Relaxed structures from a DFT study of Mg on Al's site at the threading screw (c-type) dislocation in AlN (P63mc)

They can include metastable forms and reference structures, such as a clean host or a free molecule. Learned potentials proposed many of the starting structures, and made any amorphous part.

The host after the guest has left (336 Al and 336 N atoms), relaxed in r2SCAN:
672
Lattice="17.0646 -18.8737 2.4891 20.2065 18.8737 -2.4891 0 0 9.9566" pbc="T T T"
N 15.893 14.26 -1.45
N 17.402 11.646 -1.37
N 26.648 11.688 -1.396
N 20.472 11.688 -1.215
N 23.558 11.698 -1.227
Al 14.24 9.877 -1.078
N 18.919 14.394 -1.111
N 22.008 14.406 -1.033
Al 15.807 7.218 -0.857
Al 26.672 9.886 -0.852
Al 15.817 12.51 -0.893
Al 17.364 9.868 -0.798
Al 18.908 7.183 -0.671
Al 25.113 7.198 -0.74
Al 20.46 9.883 -0.667
Al 23.563 9.891 -0.686
Al 25.122 12.582 -0.658
N 20.421 17.105 -0.749
Al 17.351 4.502 -0.582
Al 22.012 7.188 -0.633
Al 18.909 12.572 -0.644
Al 22.012 12.584 -0.568
Al 20.457 4.493 -0.491
Al 23.569 4.49 -0.541
Al 17.338 15.211 -0.523
Al 20.45 15.27 -0.368
N 4.909 4.505 -0.086
N 34.31 1.742 -0.042
Al 1.798 0.878 0.149
Al 4.896 0.884 0.121
N 7.979 4.618 0.096
Al 14.114 -0.921 0.193
Al 26.524 -0.925 0.162
Al 35.955 0.858 0.247
N 9.333 2.077 0.177
Al 7.94 0.931 0.262
N 32.856 4.497 0.362
N 9.602 7.214 0.378
Al 15.769 -3.578 0.493
N 31.274 1.673 0.544
Al 6.455 3.599 0.495
N 11.169 9.91 0.492
N 11.066 -4.497 0.618
Al 29.624 -1.523 0.57
Al 32.855 0.595 0.587
N 11.16 4.508 0.572
Al 11.066 1.505 0.671
N 12.715 7.21 0.725
Al 28.069 -3.839 0.796
Al 12.666 -3.522 0.834
N 29.751 4.489 0.763
Al 7.984 6.357 0.797
N 14.271 9.909 0.824
N 31.339 -2.096 0.91
Al 9.451 3.778 0.879
N 28.201 7.19 0.917
N 12.874 1.964 1.028
N 15.823 7.213 1.044
N 26.641 9.879 1.047
N 15.842 12.609 1.007
N 7.98 -4.481 1.078
Al 31.348 3.548 1.086
N 26.625 4.503 1.136
N 14.284 4.556 1.072
Al 11.124 6.312 1.142
N 17.375 9.898 1.1
Al 29.73 -6.351 1.19
Al 11.136 -6.279 1.205
N 9.56 -1.732 1.243
N 28.199 1.79 1.153
N 18.908 7.181 1.229
N 25.088 7.193 1.157
N 20.458 9.9 1.234
N 23.548 9.899 1.214
N 25.097 12.598 1.244
Al 31.291 -3.847 1.334
N 17.349 4.473 1.318
Al 29.791 6.284 1.345
N 22 7.186 1.268
Al 12.685 9.01 1.269
N 18.917 12.625 1.257
N 22.006 12.607 1.331
Al 9.578 -8.984 1.358
N 4.903 -4.471 1.367
N 20.447 4.472 1.411
N 23.545 4.478 1.361
Al 14.246 11.709 1.398
N 17.368 15.365 1.388
Al 9.567 -3.614 1.532
N 25.096 1.779 1.529
Al 12.707 3.688 1.542
Al 14.242 6.349 1.544
Al 28.228 8.983 1.498
N 20.459 15.313 1.529
Al 8.021 -6.295 1.575
N 6.425 -1.772 1.55
N 15.772 1.749 1.559
N 18.882 1.767 1.643
N 21.993 1.77 1.643
Al 28.214 3.624 1.575
Al 15.795 9.012 1.581
N 3.339 -1.767 1.702
N 34.267 -1.811 1.725
Al 26.665 6.305 1.657
Al 25.109 8.986 1.729
Al 17.355 11.69 1.71
Al 26.657 11.654 1.686
Al 15.782 14.406 1.677
Al 29.693 0.956 1.787
Al 17.339 6.297 1.785
Al 18.902 8.987 1.777
Al 22.005 8.99 1.828
Al 6.47 -3.606 1.938
N 20.412 -0.925 1.945
N 23.494 -0.931 1.945
Al 15.776 3.609 1.891
Al 25.113 3.607 1.937
Al 20.45 6.29 1.892
Al 23.557 6.293 1.852
Al 20.451 11.692 1.863
Al 23.559 11.685 1.851
N 17.297 -0.931 1.973
N 26.48 -0.908 2.016
N 1.786 0.92 2.048
N 4.896 0.931 2.026
Al 18.888 3.6 2.049
Al 18.889 14.401 1.984
Al 22.005 14.381 2.044
Al 3.357 -3.6 2.099
N 14.092 -0.976 2.112
N 7.945 0.946 2.128
N 35.928 0.914 2.139
Al 22.001 3.598 2.062
N 18.87 -3.614 2.241
N 21.985 -3.617 2.234
Al 7.877 -0.88 2.242
Al 10.663 -0.701 2.218
Al 14.141 0.949 2.173
Al 26.632 0.916 2.161
N 25.106 -3.623 2.343
N 29.456 -0.828 2.272
Al 17.319 0.911 2.314
Al 20.436 0.909 2.334
Al 23.549 0.909 2.3
Al 20.441 17.076 2.314
N 18.859 -14.384 2.388
N 20.429 -6.3 2.422
N 15.753 -3.618 2.388
Al 1.78 -0.916 2.422
Al 4.886 -0.91 2.365
Al 35.886 -0.944 2.422
N 10.979 1.015 2.441
N 6.472 3.624 2.401
N 15.735 -14.399 2.537
N 20.422 -11.684 2.506
N 18.872 -8.995 2.534
N 21.98 -8.981 2.541
N 17.319 -6.302 2.497
N 23.548 -6.307 2.489
Al 32.269 -1.758 2.529
N 17.311 -11.697 2.567
N 23.522 -11.646 2.6
N 28.208 -3.699 2.644
Al 18.863 -1.782 2.64
Al 21.96 -1.784 2.633
N 15.769 -9.004 2.668
N 25.104 -8.994 2.698
N 14.212 -6.338 2.71
N 26.658 -6.323 2.713
N 12.638 -3.679 2.739
Al 27.979 -1.853 2.723
Al 15.739 -1.767 2.719
Al 25.011 -1.782 2.708
Al 3.346 1.778 2.717
N 9.554 3.706 2.738
N 8.028 6.334 2.697
N 14.206 -11.683 2.77
N 32.763 0.732 2.782
Al 6.432 1.789 2.794
Al 20.421 -15.298 2.896
N 12.651 -8.991 2.932
Al 20.429 -4.481 2.886
Al 23.537 -4.486 2.938
Al 17.319 -15.307 2.964
Al 17.328 -4.479 2.962
Al 34.43 1.738 3.018
N 31.312 3.678 2.969
Al 4.906 4.486 2.989
N 11.165 6.288 3.042
Al 18.877 -12.602 3.076
Al 21.972 -12.586 3.093
N 11.097 -11.681 3.075
Al 20.429 -9.888 3.115
Al 18.883 -7.186 3.071
Al 21.98 -7.177 3.072
N 11.09 -6.3 3.106
N 29.814 -6.228 3.092
Al 9.49 1.861 3.052
Al 14.21 -15.342 3.193
Al 15.775 -12.609 3.213
Al 17.335 -9.903 3.178
Al 23.52 -9.866 3.205
Al 15.793 -7.204 3.213
Al 25.081 -7.192 3.224
Al 14.244 -4.535 3.185
Al 26.633 -4.512 3.183
N 31.494 -3.495 3.222
Al 7.978 4.531 3.227
N 29.749 6.305 3.247
N 12.722 8.987 3.168
N 9.544 -8.989 3.256
Al 12.723 -1.954 3.318
N 14.288 11.699 3.291
Al 14.236 -9.891 3.378
Al 26.646 -9.862 3.436
N 9.426 -3.721 3.401
N 12.674 3.533 3.439
Al 32.905 4.528 3.416
N 14.256 6.28 3.438
Al 9.572 7.206 3.446
N 28.199 8.993 3.399
Al 12.684 -12.589 3.485
Al 12.684 -7.198 3.508
Al 28.217 -7.152 3.512
N 7.963 -6.327 3.476
N 28.125 3.705 3.472
N 15.817 8.985 3.478
Al 29.835 -4.368 3.605
Al 31.342 1.968 3.604
N 26.624 6.326 3.557
N 25.089 8.995 3.629
Al 11.139 9.914 3.564
N 17.389 11.683 3.601
N 26.641 11.673 3.587
N 15.875 14.403 3.561
Al 11.131 -9.892 3.676
Al 11.103 -4.511 3.685
N 29.654 1.27 3.659
Al 11.078 4.508 3.67
N 17.355 6.271 3.684
N 18.917 8.975 3.674
N 22.005 8.985 3.728
N 6.431 -3.573 3.847
N 10.961 -1.363 3.809
N 15.791 3.566 3.782
N 25.085 3.578 3.845
Al 29.768 4.524 3.845
N 20.453 6.272 3.791
N 23.544 6.278 3.754
Al 12.67 7.204 3.813
N 20.465 11.696 3.764
N 23.556 11.701 3.752
Al 9.572 -7.206 3.867
N 18.891 3.573 3.947
Al 14.235 9.906 3.9
N 18.927 14.413 3.878
N 22.018 14.408 3.945
N 3.343 -3.569 3.998
N 32.747 -0.449 3.957
N 26.606 0.88 4.043
N 21.991 3.572 3.961
Al 28.222 7.207 3.989
N 7.899 -0.863 4.088
N 14.131 0.87 4.087
Al 14.204 4.494 4.127
Al 15.782 7.198 4.119
Al 26.666 9.879 4.129
Al 15.81 12.589 4.064
Al 7.97 -4.591 4.194
Al 9.285 -2.05 4.219
N 17.313 0.877 4.207
N 20.433 0.879 4.233
N 23.536 0.876 4.201
Al 12.468 1.771 4.239
Al 28.044 2.011 4.236
Al 26.629 4.571 4.231
Al 25.098 7.213 4.239
Al 17.35 9.886 4.172
N 20.485 17.116 4.221
N 1.792 -0.876 4.319
N 4.877 -0.876 4.264
N 35.971 -0.839 4.31
Al 29.631 -0.553 4.255
Al 18.893 7.187 4.304
Al 22.001 7.192 4.346
Al 20.452 9.889 4.31
Al 23.557 9.896 4.292
Al 18.903 12.588 4.337
Al 25.122 12.584 4.32
Al 4.904 -4.501 4.445
Al 17.32 4.495 4.393
Al 23.55 4.498 4.44
Al 22.011 12.587 4.41
Al 17.366 15.319 4.418
N 18.89 -1.812 4.539
N 21.996 -1.812 4.534
Al 20.441 4.494 4.487
N 15.805 -1.824 4.614
N 25.111 -1.81 4.609
N 28.243 -1.791 4.617
N 3.369 1.807 4.618
Al 15.713 1.805 4.58
Al 25.099 1.805 4.63
Al 20.469 15.279 4.604
Al 6.431 -1.806 4.688
Al 34.375 -1.696 4.662
N 6.508 1.809 4.694
Al 18.87 1.807 4.712
Al 21.992 1.804 4.719
N 20.422 -15.266 4.796
N 20.442 -4.501 4.786
N 23.568 -4.503 4.84
Al 3.345 -1.807 4.784
N 17.306 -15.28 4.863
N 17.332 -4.509 4.861
N 34.427 1.834 4.898
N 9.685 1.86 4.907
N 4.932 4.496 4.892
N 18.874 -12.587 4.976
N 21.986 -12.57 4.994
N 20.436 -9.887 5.016
N 18.884 -7.199 4.971
N 21.998 -7.188 4.973
Al 17.349 -0.881 5.045
Al 20.442 -0.884 5.024
Al 23.545 -0.878 5.037
N 14.182 -15.308 5.089
N 15.758 -12.595 5.112
N 17.328 -9.906 5.078
N 23.548 -9.87 5.104
N 15.789 -7.231 5.113
N 25.122 -7.19 5.121
N 14.268 -4.615 5.081
N 26.713 -4.484 5.073
N 12.914 -2.074 5.149
Al 26.693 -0.895 5.06
Al 1.815 0.882 5.127
Al 4.93 0.881 5.108
N 8.052 4.516 5.116
Al 14.309 -0.926 5.219
Al 8.122 0.924 5.192
Al 35.991 0.884 5.249
Al 17.3 -17.115 5.267
N 14.214 -9.886 5.277
N 26.68 -9.873 5.333
Al 18.892 -3.579 5.319
Al 21.997 -3.582 5.307
N 32.898 4.588 5.318
N 9.609 7.192 5.344
N 12.663 -12.556 5.378
N 12.653 -7.206 5.41
N 28.262 -7.167 5.404
Al 25.107 -3.579 5.426
N 31.418 2.089 5.418
Al 18.871 -14.403 5.465
Al 20.439 -6.278 5.5
N 29.897 -4.388 5.508
Al 15.796 -3.594 5.454
Al 32.869 1.004 5.511
Al 6.477 3.581 5.487
N 11.157 9.871 5.461
Al 15.769 -14.412 5.604
Al 17.333 -11.704 5.643
Al 20.427 -11.689 5.583
N 11.099 -9.888 5.576
Al 18.886 -8.988 5.61
Al 21.981 -8.975 5.621
Al 17.344 -6.286 5.571
Al 23.545 -6.278 5.57
N 11.091 -4.501 5.584
N 11.177 4.502 5.563
Al 23.517 -11.665 5.686
Al 15.801 -9.003 5.748
Al 28.239 -3.488 5.704
Al 11.188 -1.494 5.655
N 12.709 7.189 5.709
Al 14.244 -11.677 5.846
Al 25.091 -8.977 5.775
N 9.543 -7.198 5.768
Al 14.273 -6.345 5.804
Al 26.659 -6.274 5.779
Al 9.579 3.533 5.798
N 29.74 4.533 5.759
Al 8.02 6.296 5.767
N 14.267 9.876 5.799
Al 12.803 -3.767 5.867
N 28.19 7.218 5.89
Al 12.686 -8.992 6.01
N 9.377 -1.956 6.03
N 14.271 4.486 6.009
N 15.816 7.185 6.015
N 26.648 9.906 6.029
N 15.868 12.508 5.955
Al 29.772 -6.22 6.136
N 7.97 -4.548 6.098
Al 29.785 1.423 6.067
N 28.026 1.964 6.079
Al 31.41 3.759 6.146
N 26.605 4.556 6.133
Al 11.118 6.288 6.13
N 25.081 7.215 6.138
N 17.383 9.863 6.07
Al 11.134 -11.675 6.155
Al 11.135 -6.298 6.171
N 12.683 1.741 6.181
N 18.911 7.171 6.205
N 22.002 7.184 6.247
Al 12.68 8.987 6.245
N 20.463 9.891 6.212
N 23.55 9.907 6.192
N 18.927 12.595 6.238
N 25.109 12.611 6.219
Al 9.58 -8.989 6.333
N 4.906 -4.466 6.345
N 17.349 4.474 6.296
N 23.547 4.472 6.341
Al 29.778 6.329 6.324
N 22.014 12.605 6.309
N 17.395 15.313 6.324
N 20.451 4.469 6.388
Al 14.244 11.67 6.359
Al 31.412 -3.505 6.51
N 25.112 1.743 6.535
N 15.818 1.775 6.484
Al 12.684 3.622 6.469
Al 14.235 6.301 6.497
Al 15.794 8.986 6.55
Al 28.229 9.006 6.479
N 20.477 15.302 6.502
Al 8.016 -6.337 6.578
Al 9.547 -3.674 6.554
N 6.481 -1.743 6.584
N 34.52 -1.692 6.563
N 18.899 1.769 6.614
N 22.005 1.764 6.622
Al 28.179 3.703 6.628
Al 15.874 14.25 6.627
N 3.372 -1.763 6.686
N 31.688 -1.688 6.716
Al 26.655 6.342 6.65
Al 25.112 9.006 6.71
Al 17.374 11.639 6.685
Al 26.68 11.691 6.665
Al 17.341 6.293 6.762
Al 23.561 6.292 6.83
Al 18.909 8.972 6.753
Al 22.011 8.988 6.805
Al 20.464 11.68 6.84
Al 23.57 11.692 6.829
Al 6.479 -3.601 6.917
N 17.346 -0.93 6.95
N 20.447 -0.926 6.924
N 23.564 -0.935 6.932
Al 15.781 3.611 6.868
Al 25.118 3.597 6.916
Al 20.454 6.286 6.87
Al 18.91 14.372 6.938
N 26.774 -1.013 6.994
N 1.818 0.928 7.028
N 4.941 0.933 7.004
Al 18.893 3.6 7.023
Al 22.005 3.594 7.041
Al 22.022 14.378 7.022
Al 3.368 -3.597 7.081
N 14.305 -0.938 7.083
Al 30.298 -0.592 7.145
Al 26.708 0.897 7.14
N 8.149 0.979 7.114
N 17.311 -17.065 7.17
N 18.886 -3.614 7.22
N 21.998 -3.62 7.207
Al 8.115 -0.942 7.186
Al 11.569 0.733 7.169
Al 14.363 0.89 7.186
N 35.982 0.934 7.152
N 25.113 -3.637 7.319
Al 4.934 -0.907 7.347
Al 17.355 0.912 7.288
Al 20.451 0.908 7.313
Al 23.563 0.904 7.291
Al 20.474 17.053 7.312
N 18.875 -14.38 7.365
N 20.436 -6.302 7.4
N 15.777 -3.62 7.359
N 11.282 -0.984 7.408
Al 1.827 -0.909 7.402
Al 36.026 -0.913 7.442
Al 33.119 -0.825 7.431
N 32.9 1.009 7.366
N 6.492 3.618 7.384
N 15.76 -14.37 7.505
N 17.323 -11.688 7.543
N 20.433 -11.687 7.484
N 18.879 -8.994 7.511
N 21.988 -8.991 7.52
N 17.329 -6.303 7.472
N 23.55 -6.309 7.47
N 23.544 -11.679 7.582
N 15.777 -8.993 7.647
N 28.232 -3.689 7.621
Al 18.894 -1.783 7.622
Al 21.997 -1.788 7.608
Al 25.122 -1.788 7.649
N 14.225 -11.651 7.745
N 25.104 -9.008 7.671
N 14.228 -6.323 7.704
N 26.661 -6.349 7.666
N 12.698 -3.691 7.726
Al 15.814 -1.783 7.74
Al 3.377 1.782 7.692
Al 6.504 1.77 7.729
N 9.608 3.683 7.704
N 8.037 6.336 7.66
Al 17.332 -15.296 7.937
Al 20.435 -15.298 7.873
N 12.654 -8.978 7.91
Al 17.342 -4.484 7.936
Al 20.44 -4.482 7.864
Al 23.541 -4.486 7.923
N 29.824 1.164 7.928
Al 18.889 -7.187 8.049
N 29.779 -6.334 8.031
Al 12.755 -1.843 8.021
Al 34.44 1.791 7.989
N 31.354 3.664 8.04
Al 4.919 4.478 7.971
N 11.165 6.299 8.033
Al 18.885 -12.599 8.054
Al 21.982 -12.596 8.073
N 11.1 -11.658 8.057
Al 20.434 -9.892 8.094
Al 21.984 -7.184 8.051
N 11.094 -6.272 8.072
Al 26.63 -4.541 8.107
N 12.718 8.978 8.146
Al 14.242 -15.273 8.174
Al 15.788 -12.589 8.189
Al 17.341 -9.896 8.157
Al 23.528 -9.888 8.18
N 9.546 -8.966 8.235
Al 15.804 -7.197 8.201
Al 25.081 -7.205 8.192
Al 14.273 -4.517 8.212
Al 28.152 -1.961 8.221
Al 8.004 4.539 8.156
N 29.749 6.299 8.223
Al 9.517 1.962 8.298
N 12.825 3.725 8.34
N 14.277 11.653 8.268
Al 14.244 -9.87 8.358
Al 26.638 -9.891 8.408
N 31.433 -3.83 8.381
Al 32.937 4.53 8.432
N 14.296 6.327 8.399
Al 9.569 7.196 8.431
N 28.2 8.989 8.379
Al 12.709 -12.531 8.465
Al 12.688 -7.184 8.481
Al 28.192 -7.206 8.476
N 8.002 -6.267 8.473
N 9.579 -3.516 8.453
Al 31.403 1.831 8.477
N 28.191 3.595 8.514
N 26.645 6.295 8.546
N 15.832 8.986 8.453
Al 11.124 9.873 8.548
Al 29.763 -4.558 8.583
Al 11.147 4.513 8.628
N 25.099 8.99 8.608
Al 11.132 -9.871 8.658
Al 11.176 -4.489 8.681
N 29.836 -1.363 8.699
N 17.369 6.275 8.666
N 23.554 6.271 8.73
N 18.929 8.965 8.655
N 22.012 8.981 8.706
N 6.462 -3.558 8.808
N 11.28 1.383 8.772
N 15.822 3.576 8.778
N 25.102 3.562 8.811
Al 29.799 4.512 8.83
N 20.464 6.268 8.77
Al 12.685 7.205 8.781
Al 9.589 -7.182 8.858
N 18.911 3.571 8.923
N 22.006 3.569 8.94
N 3.363 -3.569 8.979
Al 31.534 -2.065 8.995
N 26.703 0.826 9.043
N 14.341 0.872 9.034
Al 28.229 7.198 8.975
N 8.12 -0.861 9.102
Al 14.284 4.595 9.124
Al 8.051 -4.481 9.151
N 4.933 -0.874 9.24
N 17.366 0.877 9.187
N 20.454 0.878 9.212
N 23.563 0.873 9.187
Al 28.365 1.772 9.152
Al 12.959 2.059 9.171
Al 26.671 4.507 9.204
Al 9.784 -1.763 9.265
N 1.813 -0.882 9.302
N 32.987 -0.878 9.261
Al 4.934 -4.489 9.421
N 35.98 -0.903 9.351
N 18.858 -1.812 9.522
N 21.963 -1.82 9.505
N 25.036 -1.845 9.538
Al 6.537 -1.799 9.603
N 15.723 -1.808 9.642
N 3.342 1.808 9.592
N 6.435 1.826 9.625
Al 15.817 1.81 9.619
Al 25.16 1.796 9.583
Al 18.904 1.807 9.698
Al 22.014 1.803 9.699
N 17.325 -15.262 9.838
N 20.437 -15.263 9.773
N 17.304 -4.501 9.84
N 20.423 -4.502 9.765
N 23.533 -4.517 9.823
Al 34.421 -1.858 9.79
Al 3.382 -1.806 9.757
N 12.538 -1.853 9.88
N 18.878 -12.58 9.955
N 21.988 -12.579 9.973
N 20.43 -9.888 9.995
N 18.871 -7.195 9.951
N 21.981 -7.195 9.951
N 26.586 -4.652 10.003
Al 17.309 -0.879 10.034
Al 20.42 -0.886 10.001
Al 23.507 -0.892 9.999
N 14.224 -15.256 10.078
N 15.767 -12.577 10.092
N 17.321 -9.891 10.057
N 23.534 -9.887 10.078
N 15.763 -7.2 10.098
N 25.08 -7.243 10.093
N 14.186 -4.514 10.103
N 27.898 -2.128 10.084
Al 17.337 -17.089 10.251
N 14.209 -9.878 10.258
N 26.665 -9.896 10.312
Al 18.873 -3.578 10.297
Al 21.977 -3.584 10.288
Al 18.885 -14.395 10.443
N 12.666 -12.555 10.365
N 12.638 -7.195 10.379
N 28.216 -7.237 10.386
Al 25.079 -3.607 10.391
Al 20.428 -6.278 10.478
Al 23.528 -6.292 10.544
N 29.734 -4.618 10.468
Al 15.795 -14.388 10.592
Al 17.337 -11.691 10.623
Al 20.43 -11.689 10.561
N 11.097 -9.884 10.556
Al 18.882 -8.984 10.59
Al 21.975 -8.979 10.597
Al 17.331 -6.278 10.554
Al 23.519 -11.675 10.656
Al 15.79 -8.985 10.727
Al 14.247 -11.67 10.829
Al 25.072 -9.007 10.753
N 9.545 -7.189 10.755
Al 26.6 -6.366 10.768
Al 14.231 -6.29 10.776
Al 12.682 -8.98 10.989
Al 11.134 -11.675 11.133
N 17.286 -17.073 12.15
